Relaxed structures from a DFT study of one H2O molecule in organosilicate glass (SiCOH) with one methyl group to each Si (modelled as Si22C22O33H66)

They can include metastable forms, forms that only their symmetry keeps from distorting, and reference structures, such as a clean host or a free molecule. Many lattices were held, and may come from another functional. Learned potentials proposed many of the starting structures, and made any amorphous part.

A cell of the film with one added H2O (22 C, 68 H, 34 O and 22 Si atoms), relaxed in r2SCAN+rVV10:
146
Lattice="11.9226 0.101 -0.072 0.0994 11.7058 -0.0318 -0.0716 -0.0326 11.9666" pbc="T T T"
O 4.625 4.674 0
O 0.778 1.383 0.24
O 2.228 3.605 0.17
O 6.235 0.253 0.477
Si 4.637 0.563 0.473
O 4.408 2.149 0.625
Si 3.718 3.608 0.828
O 7.085 4.506 1.004
Si 10.098 10.524 0.963
O 10.594 0.306 1.236
H 4.307 7.773 1.173
H 2.815 8.728 1.186
O 8.481 10.59 1.186
Si 11.806 1.343 1.522
H 2.753 6.981 1.468
H 8.044 7.427 1.454
H 0.319 5.518 1.667
C 3.334 7.889 1.665
O 4.069 11.499 1.705
Si 7.311 11.582 1.718
H 8.495 1.968 1.798
O 11.153 2.796 1.828
H 11.933 9.198 1.888
H 10.409 8.308 1.988
C 10.863 9.298 2.103
O 9.36 4.639 2.301
Si 7.814 5.124 2.314
C 7.693 6.961 2.377
C 7.894 1.399 2.513
H 6.651 7.261 2.526
C 3.682 4.044 2.614
C 0.131 5.27 2.718
Si 10.784 4.046 2.79
H 3.33 5.067 2.773
O 6.352 10.789 2.792
H 1.444 11.383 2.786
H 7.087 2.051 2.861
C 0.91 0.664 3.008
H 4.7 3.991 3.017
Si 4.772 11.088 3.131
H 1.74 1.356 3.184
H 3.044 3.367 3.192
H 1.078 4.959 3.166
H 11.72 6.281 3.154
H 8.272 7.368 3.213
H 10.748 9.598 3.15
H 8.528 1.163 3.376
Si 3.539 8.228 3.469
O 7.063 4.452 3.601
O 4.044 9.77 3.693
H 0.312 0.616 3.924
H 4.858 1.689 3.977
O 4.718 7.254 4.065
H 1.167 8.584 4.054
O 10.697 3.484 4.322
C 4.501 0.74 4.389
C 2.007 8.025 4.482
H 1.717 6.973 4.558
H 3.455 0.871 4.685
H 11.389 7.623 5.119
Si 7.178 4.714 5.205
H 5.097 0.528 5.281
H 6.395 9.28 5.434
O 6.697 6.235 5.503
H 9.657 7.395 5.462
H 2.164 8.396 5.503
O 8.737 4.67 5.629
Si 5.347 7.122 5.56
Si 10.123 3.842 5.803
H 6.54 2.452 5.882
H 5.128 3.527 5.86
C 10.635 7.611 5.909
C 6.191 3.463 6.117
C 5.814 8.784 6.223
H 11.961 11.561 6.169
H 9.223 1.593 6.292
H 1.797 11.283 6.25
H 10.596 8.608 6.358
H 4.94 9.404 6.448
H 7.029 10.885 6.415
O 7.166 0.118 6.461
O 4.231 6.34 6.451
O 11.153 4.856 6.557
C 9.842 2.332 6.811
C 0.938 11.615 6.845
H 0.946 0.985 7.054
H 10.774 1.848 7.11
H 6.438 8.678 7.119
H 6.683 0.479 7.217
H 6.294 3.626 7.195
Si 10.988 6.345 7.2
H 3.716 1.208 7.497
H 9.312 2.618 7.728
H 2.256 4.374 7.888
Si 3.926 6.159 8.038
O 0.995 9.072 8.03
H 3.885 3.698 8.067
O 0.447 6.514 8.094
H 4.781 11.553 8.059
O 9.753 6.329 8.269
C 4.218 0.799 8.379
C 3.221 4.504 8.391
Si 0.865 10.642 8.408
O 2.916 7.344 8.491
H 8.502 11.558 8.469
H 5.01 1.496 8.677
O 5.331 6.381 8.825
Si 1.354 7.674 8.78
O 9.937 8.802 9.148
O 11.401 10.991 9.148
O 7.629 7.568 9.246
Si 9.229 7.352 9.416
O 2.117 11.014 9.379
H 5.975 3.671 9.461
H 3.061 4.387 9.468
H 5.237 9.482 9.477
C 8.628 11.358 9.537
H 11.223 2.873 9.719
Si 3.052 0.498 9.778
H 0.252 4.266 9.787
Si 10.093 10.284 9.812
Si 6.176 7.257 9.903
H 7.713 10.899 9.928
H 7.669 3.803 9.964
H 8.663 0.613 10.081
O 2.224 1.852 10.123
C 6.652 3.596 10.317
C 11.807 3.554 10.35
C 5.343 8.83 10.35
C 1.148 7.793 10.605
H 6.627 2.568 10.698
H 4.339 8.656 10.747
H 0.154 8.115 10.922
H 1.868 8.529 10.982
O 3.901 0.008 11.073
H 11.131 3.978 11.099
H 10.726 6.462 11.141
C 9.656 6.677 11.077
H 1.377 6.833 11.085
H 5.917 9.377 11.106
Si 1.254 2.544 11.237
O 6.402 6.33 11.222
H 9.116 5.747 11.277
O 10.335 10.041 11.404
Si 6.145 4.779 11.638
H 9.407 7.388 11.869

A cell of the film with one added H2O (22 C, 68 H, 34 O and 22 Si atoms), relaxed in r2SCAN+rVV10:
146
Lattice="11.9226 0.101 -0.072 0.0994 11.7058 -0.0318 -0.0716 -0.0326 11.9666" pbc="T T T"
O 4.795 4.633 -0.006
O 6.347 0.19 0.222
Si 4.75 0.529 0.232
O 0.746 1.502 0.234
O 2.361 3.612 0.172
O 4.527 2.097 0.502
Si 3.867 3.557 0.79
O 7.287 4.421 0.916
Si 10.26 10.559 0.85
O 8.627 10.571 0.951
H 2.569 8.275 1.08
H 3.889 7.094 1.158
O 10.693 0.312 1.345
H 7.992 7.387 1.436
O 4.172 11.391 1.411
Si 7.404 11.498 1.478
Si 11.887 1.384 1.572
H 8.504 1.927 1.66
H 0.44 5.401 1.656
H 2.266 6.644 1.692
C 2.994 7.459 1.673
H 10.528 8.261 1.72
H 0.127 9.059 1.835
C 10.969 9.241 1.923
O 11.198 2.781 2.008
C 7.902 1.318 2.34
Si 7.89 5.074 2.277
C 7.619 6.894 2.336
O 9.47 4.718 2.351
H 6.55 7.114 2.421
O 6.446 10.62 2.477
C 3.867 3.892 2.595
H 7.062 1.935 2.675
C 0.263 5.252 2.728
H 1.621 11.394 2.65
H 3.582 4.922 2.823
Si 4.859 10.875 2.814
C 1.127 0.678 2.935
Si 10.864 4.098 2.89
H 1.983 1.353 3.027
H 4.881 3.752 2.983
H 10.798 9.471 2.981
H 3.194 3.22 3.136
H 11.904 6.319 3.087
H 8.522 1.085 3.213
H 1.206 4.935 3.183
H 8.112 7.343 3.205
O 4.133 9.521 3.249
Si 3.435 8.053 3.361
O 7.141 4.326 3.524
H 0.634 0.621 3.91
H 4.98 1.397 3.88
O 4.556 7.037 3.986
H 1.193 8.785 4.136
C 4.613 0.415 4.194
H 3.577 0.533 4.526
O 10.751 3.649 4.453
C 2.015 8.185 4.54
H 1.629 7.188 4.778
H 11.342 7.524 5.018
H 5.207 0.099 5.059
Si 7.104 4.603 5.13
H 6.289 9.198 5.323
O 6.606 6.125 5.372
H 9.604 7.467 5.39
Si 5.247 6.998 5.463
H 2.325 8.642 5.487
H 5 3.413 5.634
O 8.611 4.553 5.705
H 6.406 2.35 5.849
C 10.601 7.659 5.807
Si 10.075 3.897 5.914
C 6.037 3.372 5.981
H 0.138 11.483 6.012
C 5.681 8.676 6.071
H 10.637 8.704 6.134
H 1.902 11.341 6.057
H 9.456 1.537 6.275
H 4.807 9.297 6.292
O 4.193 6.205 6.424
C 1.026 11.681 6.621
H 1.01 1.058 6.785
O 10.944 4.976 6.763
C 9.934 2.329 6.862
H 6.274 8.603 6.987
H 6.038 3.59 7.055
H 10.897 1.953 7.215
Si 10.856 6.529 7.24
H 3.459 1.592 7.343
H 4.498 0.18 7.656
H 9.31 2.509 7.745
O 0.989 9.178 7.884
H 2.184 4.414 8.038
Si 3.88 6.183 8.015
C 4.066 1.083 8.098
O 0.32 6.675 8.133
Si 0.922 10.762 8.214
H 3.804 3.742 8.287
O 9.594 6.739 8.255
O 2.866 7.406 8.345
H 4.904 1.737 8.357
C 3.15 4.583 8.527
O 6.345 10.63 8.648
Si 1.337 7.811 8.693
H 8.428 0.522 8.816
O 5.29 6.45 8.788
H 6.863 9.831 8.842
O 11.459 11.19 8.918
O 9.649 9.271 9.061
O 2.169 11.111 9.198
O 7.436 7.915 9.287
H 6.077 3.565 9.396
Si 9.067 7.779 9.385
H 6.055 10.954 9.513
Si 3.075 0.631 9.577
H 2.992 4.577 9.611
Si 10.168 10.661 9.746
C 8.838 0.316 9.807
H 11.27 3.127 9.759
H 7.77 3.608 9.907
H 0.364 4.47 9.884
Si 6.094 7.248 9.949
H 4.611 9.213 10.011
O 2.206 1.894 10.11
H 9.338 1.22 10.178
C 6.744 3.442 10.255
H 8 0.098 10.473
C -0.028 3.645 10.486
C 1.218 8.04 10.514
H 6.673 2.409 10.611
C 5.036 8.519 10.74
O 4.068 0.094 10.763
H 0.261 8.449 10.843
H 1.996 8.749 10.82
H 1.397 7.095 11.04
C 9.576 7.164 11.045
O 6.603 6.174 11.058
H 10.665 7.133 11.141
Si 1.302 2.628 11.243
H 11.247 4.166 11.193
H 9.189 6.155 11.21
H 4.206 8.02 11.248
O 10.612 10.274 11.271
H 5.59 9.093 11.492
Si 6.309 4.659 11.564
H 9.179 7.808 11.834

A cell of the film (22 C, 66 H, 33 O and 22 Si atoms), relaxed in r2SCAN+rVV10:
143
Lattice="11.9226 0.101 -0.072 0.0994 11.7058 -0.0318 -0.0716 -0.0326 11.9666" pbc="T T T"
O 4.579 4.742 -0.04
O 2.192 3.643 0.099
O 0.771 1.408 0.241
O 6.144 0.232 0.411
Si 4.558 0.599 0.48
O 4.392 2.201 0.501
Si 3.682 3.644 0.757
Si 10.05 10.587 0.831
O 6.985 4.587 1.068
H 3.041 8.806 1.113
O 8.44 10.633 1.1
O 10.55 0.352 1.181
H 4.65 8.073 1.198
H 3.214 7.054 1.321
Si 11.768 1.372 1.5
H 0.173 5.6 1.529
H 8.05 7.452 1.459
H 8.4 2.046 1.573
C 3.633 8.025 1.605
H 11.92 9.24 1.647
Si 7.27 11.625 1.628
H 10.414 8.322 1.75
O 11.122 2.83 1.793
O 4.057 11.681 1.821
C 10.854 9.313 1.892
C 7.846 1.489 2.335
O 9.297 4.629 2.3
Si 7.773 5.177 2.355
C 7.737 7.016 2.411
C 3.647 4.025 2.557
C 0.066 5.339 2.588
H 6.724 7.368 2.624
H 7.04 2.137 2.693
Si 10.757 4.093 2.739
H 3.287 5.04 2.749
O 6.366 10.862 2.769
H 1.349 11.386 2.8
C 0.828 0.675 3.01
H 4.666 3.968 2.958
H 1.048 5.035 2.958
H 10.763 9.569 2.953
H 3.015 3.327 3.116
H 11.683 6.34 3.058
H 1.666 1.35 3.214
H 8.53 1.306 3.171
H 8.391 7.404 3.201
Si 4.811 11.183 3.191
Si 3.655 8.307 3.431
O 7.029 4.528 3.66
O 4.067 9.866 3.735
H 1.224 8.546 3.822
H 0.203 0.636 3.908
O 4.815 7.364 4.1
H 5.093 1.716 4.171
O 10.745 3.561 4.284
H 1.803 6.942 4.311
C 2.051 8.007 4.298
C 4.643 0.781 4.52
H 3.608 0.993 4.808
H 11.546 7.571 5.173
Si 7.202 4.803 5.257
H 2.113 8.343 5.341
H 5.182 0.463 5.419
H 9.793 7.323 5.379
O 8.778 4.714 5.615
O 6.756 6.332 5.569
Si 5.398 7.217 5.615
H 6.378 9.453 5.634
Si 10.146 3.853 5.768
C 10.73 7.551 5.899
H 5.174 3.595 5.95
H 9.232 1.587 6.052
H 6.611 2.565 6.095
H 0.16 11.346 6.079
C 6.232 3.583 6.231
H 1.917 11.222 6.211
H 10.645 8.55 6.34
C 5.79 8.864 6.348
O 4.264 6.393 6.453
O 11.176 4.798 6.604
H 4.879 9.427 6.579
C 9.827 2.276 6.662
C 1.011 11.545 6.738
H 0.979 0.921 6.924
H 10.75 1.763 6.944
Si 11.005 6.3 7.223
H 6.306 3.832 7.295
H 6.385 8.753 7.26
H 3.762 1.159 7.578
H 9.268 2.48 7.582
H 2.267 4.373 7.793
H 3.889 3.692 8.02
Si 3.927 6.16 8.027
O 0.977 9.032 8.004
O 9.726 6.298 8.24
O 0.43 6.475 8.168
H 8.324 11.29 8.158
H 4.856 11.546 8.187
C 3.215 4.496 8.327
Si 0.846 10.617 8.321
C 4.232 0.764 8.485
O 2.902 7.323 8.507
H 4.984 1.489 8.815
Si 1.345 7.662 8.8
O 5.316 6.36 8.85
O 11.328 11.005 8.954
O 9.938 8.773 9.078
O 7.614 7.565 9.223
C 8.513 11.273 9.236
H 3.017 4.369 9.397
Si 9.213 7.339 9.377
H 5.204 9.479 9.396
O 2.04 11.004 9.354
H 6.013 3.682 9.506
H 8.514 0.604 9.61
Si 10.026 10.303 9.634
H 11.168 2.837 9.702
H 0.175 4.243 9.741
H 7.635 10.845 9.731
Si 2.983 0.465 9.807
Si 6.161 7.278 9.892
H 7.693 3.865 10.037
O 2.164 1.841 10.089
C 11.745 3.536 10.319
C 5.325 8.861 10.291
C 6.674 3.646 10.376
C 1.137 7.846 10.622
H 4.328 8.69 10.707
H 6.66 2.627 10.782
H 0.138 8.184 10.91
C 9.648 6.693 11.047
H 1.855 8.593 10.979
H 5.901 9.44 11.022
H 11.068 3.963 11.067
H 10.72 6.485 11.112
H 1.352 6.903 11.138
O 3.814 11.664 11.142
Si 1.213 2.554 11.203
O 6.392 6.393 11.241
O 10.24 10.198 11.242
H 9.113 5.765 11.268
Si 6.112 4.846 11.659
H 9.394 7.418 11.825

A cell of the film with one added H2O (22 C, 68 H, 34 O and 22 Si atoms), relaxed in r2SCAN+rVV10:
146
Lattice="12.3945 -0.1529 0.0934 -0.1521 12.0076 0.1371 0.0972 0.1353 11.3159" pbc="T T T"
H 5.273 2.032 0.287
H 11.279 10.916 0.313
C 5.404 11.168 0.323
H 1.135 0.679 0.436
H 5.064 10.127 0.374
H 11.76 2.795 0.475
H 6.384 3.389 0.54
Si 7.248 11.26 0.468
Si 0.002 5.309 0.553
H 7.709 1.662 0.688
C 5.352 3.054 0.668
C 5.707 6.67 0.696
H 4.68 6.296 0.796
H 2.552 1.57 0.996
H 9.706 7.19 0.951
H 9.197 3.49 1.121
C 9.109 8.101 1.054
C 0.75 8.806 1.143
H 1.207 9.8 1.146
H 4.926 11.724 1.138
H 2.439 11.809 1.08
C 1.955 0.666 1.16
H 8.431 5.08 1.247
H 6.372 5.961 1.199
H 5.762 7.62 1.243
O 1.471 5.101 1.252
H 12.097 8.767 1.532
H 9.724 8.846 1.568
H 8.262 7.889 1.714
C 8.862 4.256 1.827
O 11.362 5.575 1.829
H 1.249 8.203 1.91
O 7.666 10.834 1.988
Si 4.811 3.166 2.417
H 3.961 8.885 2.441
H 8.073 3.832 2.451
O 3.342 3.855 2.516
Si 2.179 4.945 2.704
H 9.198 1.509 2.776
Si 10.279 4.865 2.826
Si 1.294 0.631 2.877
O 4.686 1.689 3.102
O 0.484 2.012 3.145
O 2.793 6.372 3.129
O 9.974 10.58 3.248
O 0.125 11.394 3.206
O 5.856 4.051 3.301
Si 8.453 11.174 3.358
C 4.016 8.884 3.535
C 8.634 0.979 3.55
H 7.62 1.394 3.579
O 10.991 3.62 3.596
H 11.631 8.071 3.624
O 1.114 4.479 3.822
H 5.002 9.27 3.814
O 9.848 5.982 3.916
H 3.255 9.578 3.907
O 2.497 0.459 3.967
Si 0.038 3.27 4.067
Si 11.349 10.486 4.126
Si 3.752 7.179 4.17
O 5.169 6.392 4.311
Si 3.864 1.201 4.434
H 9.124 1.204 4.503
C 11.829 8.739 4.465
Si 5.958 5.011 4.601
H 0.501 8.829 4.618
O 7.662 10.405 4.561
O 8.269 7.854 4.84
O 7.506 5.316 4.877
H 5.097 11.222 5.002
Si 8.766 6.326 5.077
O 3.436 2.53 5.28
H 11.267 8.353 5.321
C 4.924 0.088 5.436
O 11.082 11.29 5.535
O 3.034 7.195 5.629
Si 7.945 9.227 5.647
H 5.829 0.617 5.758
C 12.314 2.67 5.933
O 5.344 4.258 5.898
H 0.147 6.169 6.046
H 11.57 1.877 6.055
H 0.881 2.448 6.205
H 5.624 8.653 6.223
Si 3.974 3.547 6.437
H 12.024 3.527 6.548
O 9.267 9.624 6.512
H 4.245 11.748 6.467
O 2.844 4.701 6.609
H 8.788 0.643 6.793
C 9.46 6.107 6.766
Si 2.458 6.262 6.835
C 6.508 9.008 6.763
H 9.815 5.081 6.914
Si 10.294 10.829 6.887
C 0.642 6.464 6.977
H 10.295 6.787 6.954
H 0.386 7.511 7.18
H 3.731 9.625 7.201
H 6.248 9.935 7.284
C 9.515 0.227 7.5
H 8.7 6.312 7.528
H 6.752 8.269 7.531
H 10.17 1.039 7.83
H 0.238 5.862 7.798
H 5.218 2.05 7.92
H 2.099 9.697 7.893
O 11.396 10.231 7.923
C 4.268 2.591 7.979
H 3.466 1.852 8.101
C 3.164 9.62 8.135
H 6.377 5.695 8.162
O 3.203 6.742 8.211
H 8.805 11.871 8.509
H 3.444 10.508 8.714
H 4.267 3.212 8.876
Si 3.505 8.091 9.098
C 6.288 5.488 9.235
H 5.385 4.893 9.384
H 7.15 4.88 9.533
Si 11.338 9.786 9.487
H 2.981 5.393 9.57
O 5.037 8.034 9.6
O 0.248 9.007 9.646
O 9.988 8.919 9.729
O 7.634 7.813 10.021
O 3.029 4.651 10.197
Si 6.201 7.051 10.214
H 7.915 1.425 10.28
H 0.39 3.62 10.284
H 10.544 11.939 10.341
H 12.31 11.852 10.348
O 2.541 7.986 10.411
H 11.065 3.895 10.525
C 11.395 11.287 10.559
Si 8.69 8.834 10.708
H 5.149 11.717 10.687
O 0.26 6.672 10.825
Si 0.975 8.141 10.815
O 8.031 10.325 10.758
H 2.642 4.973 11.027
C 11.997 3.755 11.082
C 8.184 1.07 11.281
H 9.277 1.065 11.359
H 4.808 3.82 11.359

A cell of the film with one added H2O (22 C, 68 H, 34 O and 22 Si atoms), relaxed in r2SCAN+rVV10:
146
Lattice="12.3945 -0.1529 0.0934 -0.1521 12.0076 0.1371 0.0972 0.1353 11.3159" pbc="T T T"
H 4.502 3.778 0.144
H 4.96 2.075 0.265
H 11.413 10.902 0.321
C 5.378 11.143 0.334
H 11.929 2.678 0.434
H 5.049 10.099 0.392
H 1.118 0.726 0.496
H 6.179 3.344 0.483
Si 0.071 5.209 0.486
Si 7.22 11.269 0.487
H 7.62 1.684 0.655
C 5.14 3.07 0.683
C 5.79 6.708 0.775
H 4.754 6.369 0.9
H 9.178 3.411 1.008
H 8.487 5.026 1.03
H 9.731 7.232 1.026
H 2.542 1.604 1.061
C 9.141 8.149 1.13
C 0.785 8.683 1.125
H 1.245 9.675 1.148
H 4.89 11.7 1.142
H 2.417 11.841 1.127
C 1.942 0.701 1.215
O 1.516 5.068 1.229
H 6.443 5.996 1.29
H 5.877 7.671 1.294
H 12.128 8.642 1.501
H 9.759 8.899 1.632
C 8.843 4.214 1.673
O 11.377 5.466 1.715
H 8.299 7.945 1.799
H 1.271 8.067 1.89
O 7.64 10.873 2.014
H 8.014 3.85 2.284
H 3.951 8.85 2.334
Si 4.731 3.163 2.475
O 3.259 3.809 2.684
Si 10.246 4.813 2.693
Si 2.124 4.948 2.721
H 9.105 1.569 2.82
Si 1.284 0.648 2.934
O 2.759 6.371 3.128
O 4.693 1.691 3.178
O 0.468 2.017 3.225
O 0.127 11.398 3.235
O 5.817 4.085 3.259
O 9.96 10.653 3.255
C 4.011 8.89 3.426
Si 8.429 11.215 3.385
O 10.907 3.58 3.533
C 8.566 1.015 3.594
H 7.54 1.4 3.638
H 11.534 8.085 3.578
O 9.805 5.974 3.739
H 5 9.279 3.691
O 0.99 4.541 3.797
H 3.255 9.603 3.776
O 2.492 0.461 4.016
Si 3.724 7.215 4.132
Si 11.33 10.499 4.133
Si 12.348 3.152 4.159
O 5.131 6.414 4.313
C 11.777 8.734 4.423
Si 3.865 1.18 4.501
H 9.059 1.245 4.544
H 0.455 8.796 4.537
Si 5.937 5.037 4.567
O 7.668 10.415 4.587
O 7.487 5.346 4.8
O 8.313 7.867 4.754
Si 8.781 6.322 4.947
H 5.082 11.178 5.047
H 11.237 8.346 5.292
O 3.446 2.481 5.39
C 4.915 0.043 5.486
O 3.004 7.32 5.585
Si 7.964 9.196 5.624
O 11.077 11.268 5.563
H 5.824 0.562 5.815
C 12.206 2.774 5.948
O 5.352 4.261 5.869
H 11.467 1.98 6.096
H 0.162 6.276 6.092
H 0.773 2.577 6.243
H 5.63 8.631 6.154
Si 3.95 3.628 6.423
O 2.823 4.796 6.423
H 11.901 3.651 6.527
O 9.272 9.577 6.52
H 4.228 11.703 6.511
C 9.501 6.069 6.617
C 6.523 8.913 6.721
H 8.771 0.577 6.849
H 9.858 5.045 6.765
Si 2.486 6.345 6.79
H 10.325 6.753 6.833
Si 10.295 10.784 6.911
C 0.678 6.555 7.017
H 0.427 7.597 7.244
H 3.836 9.649 7.271
H 6.29 9.801 7.318
H 8.728 6.249 7.372
H 6.741 8.104 7.425
C 9.51 0.165 7.546
H 0.295 5.932 7.832
H 10.159 0.983 7.873
H 2.196 9.686 7.938
O 11.405 10.181 7.937
C 4.148 2.886 8.1
O 3.331 6.732 8.129
H 3.441 2.058 8.217
C 3.257 9.601 8.196
H 5.158 2.497 8.26
H 6.524 5.61 8.286
H 8.815 11.798 8.559
H 3.524 10.463 8.817
H 3.936 3.616 8.886
Si 3.583 8.026 9.092
C 6.414 5.435 9.363
H 5.521 4.822 9.498
Si 11.392 9.764 9.508
O 5.106 7.971 9.634
O 0.279 8.946 9.642
H 7.279 4.853 9.703
H 9.282 6.392 9.656
O 10.029 8.931 9.805
O 9.967 5.759 9.919
H 10.792 6.269 9.911
O 7.715 7.794 10.069
H 0.555 3.497 10.243
H 0.02 11.979 10.235
H 7.835 1.41 10.254
Si 6.277 7.03 10.287
O 2.585 7.896 10.376
H 10.651 11.933 10.373
H 11.217 3.733 10.455
C 11.501 11.272 10.566
O 0.292 6.581 10.743
H 5.124 11.68 10.692
Si 1.023 8.049 10.781
Si 8.725 8.859 10.78
O 8.026 10.329 10.793
C 12.145 3.627 11.025
C 8.113 1.085 11.263
H 9.206 1.115 11.338

A cell of the film with one added H2O (22 C, 68 H, 34 O and 22 Si atoms), relaxed in r2SCAN+rVV10:
146
Lattice="12.3945 -0.1529 0.0934 -0.1521 12.0076 0.1371 0.0972 0.1353 11.3159" pbc="T T T"
H 9.122 0.938 0.096
H 4.546 3.765 0.14
H 5.014 2.066 0.267
H 11.4 10.924 0.318
C 5.388 11.106 0.333
H 11.812 2.754 0.352
H 5.055 10.063 0.372
H 1.153 0.686 0.516
H 6.219 3.344 0.505
Si 0.049 5.265 0.493
Si 7.228 11.221 0.497
H 7.615 1.639 0.691
C 5.18 3.061 0.689
C 5.791 6.684 0.758
H 4.745 6.372 0.878
H 9.854 7.237 0.948
H 9.16 3.438 1.034
H 2.499 1.673 1.089
H 8.464 5.063 1.076
C 9.22 8.122 1.057
C 0.829 8.775 1.116
H 1.297 9.764 1.112
H 4.9 11.653 1.147
C 1.966 0.731 1.246
O 1.484 5.033 1.231
H 2.504 11.916 1.176
H 6.422 5.945 1.263
H 5.906 7.634 1.294
H 12.179 8.75 1.508
H 9.809 8.895 1.561
C 8.836 4.244 1.701
O 11.358 5.51 1.735
H 8.394 7.875 1.732
H 1.324 8.17 1.882
O 7.636 10.806 2.026
H 8.009 3.877 2.315
H 4.014 8.843 2.348
Si 4.737 3.14 2.474
O 3.283 3.829 2.655
Si 10.248 4.834 2.721
Si 2.125 4.943 2.711
H 9.126 1.523 2.783
Si 1.279 0.65 2.95
O 4.64 1.649 3.137
O 2.743 6.379 3.107
O 9.967 10.613 3.246
O 0.131 11.388 3.224
O 0.452 2.004 3.262
O 5.833 4.004 3.313
C 4.033 8.871 3.442
Si 8.435 11.176 3.382
O 10.921 3.588 3.521
C 8.583 0.982 3.563
H 7.56 1.377 3.604
H 11.584 8.071 3.575
H 5.01 9.261 3.747
O 1.014 4.525 3.807
O 9.807 5.968 3.795
H 3.261 9.575 3.773
O 2.458 0.451 4.074
Si 3.731 7.188 4.121
Si 11.338 10.479 4.12
Si 12.35 3.159 4.178
O 5.13 6.367 4.268
C 11.804 8.723 4.425
Si 3.859 1.179 4.502
H 9.079 1.219 4.51
Si 5.933 5.003 4.589
H 0.479 8.798 4.557
O 7.692 10.403 4.612
O 7.482 5.326 4.831
O 8.307 7.849 4.806
Si 8.771 6.304 4.999
H 5.052 11.169 5.08
O 3.455 2.51 5.343
H 11.253 8.329 5.284
C 4.906 0.054 5.499
O 11.089 11.266 5.544
O 3.031 7.274 5.584
Si 7.981 9.192 5.66
H 5.824 0.566 5.809
O 5.336 4.276 5.911
H 1.619 0.204 6.005
C 12.163 2.831 5.97
H 11.359 2.104 6.125
H 0.177 6.295 6.109
H 5.665 8.601 6.223
H 0.681 2.564 6.309
Si 3.937 3.608 6.443
H 11.914 3.748 6.512
O 2.805 4.769 6.478
O 9.31 9.569 6.533
H 4.208 11.753 6.533
C 9.499 6.038 6.667
H 8.754 0.574 6.825
H 9.81 4.996 6.799
Si 2.501 6.332 6.81
H 10.365 6.681 6.848
C 6.551 8.935 6.773
Si 10.304 10.803 6.898
O 1.565 0.213 6.974
C 0.697 6.585 7.029
H 0.466 7.636 7.232
H 3.852 9.639 7.24
H 6.294 9.844 7.327
H 0.711 11.584 7.321
H 8.761 6.267 7.445
C 9.503 0.178 7.52
H 6.794 8.169 7.516
H 10.149 1.004 7.834
H 0.3 5.992 7.86
H 2.207 9.652 7.877
O 11.456 10.259 7.925
H 3.397 1.97 8.144
C 4.128 2.785 8.078
O 3.351 6.73 8.139
H 5.129 2.361 8.208
H 6.47 5.638 8.246
C 3.263 9.592 8.158
H 8.82 11.811 8.54
H 3.486 10.481 8.757
H 3.941 3.476 8.904
Si 3.593 8.042 9.085
C 6.361 5.446 9.32
H 5.451 4.855 9.447
Si 11.397 9.797 9.497
H 7.211 4.833 9.642
O 5.11 7.996 9.644
O 0.291 8.998 9.64
O 10.023 8.966 9.717
O 7.713 7.78 10.054
H 0.427 3.601 10.163
H -0.009 12.022 10.232
H 7.877 1.371 10.292
Si 6.275 7.03 10.269
H 11.114 3.885 10.431
O 2.59 7.926 10.367
H 10.619 11.948 10.378
C 11.48 11.3 10.565
Si 8.748 8.834 10.723
H 5.139 11.659 10.696
O 0.296 6.652 10.791
Si 1.035 8.107 10.785
O 8.043 10.303 10.792
C 12.049 3.731 10.98
C 8.129 1.045 11.307
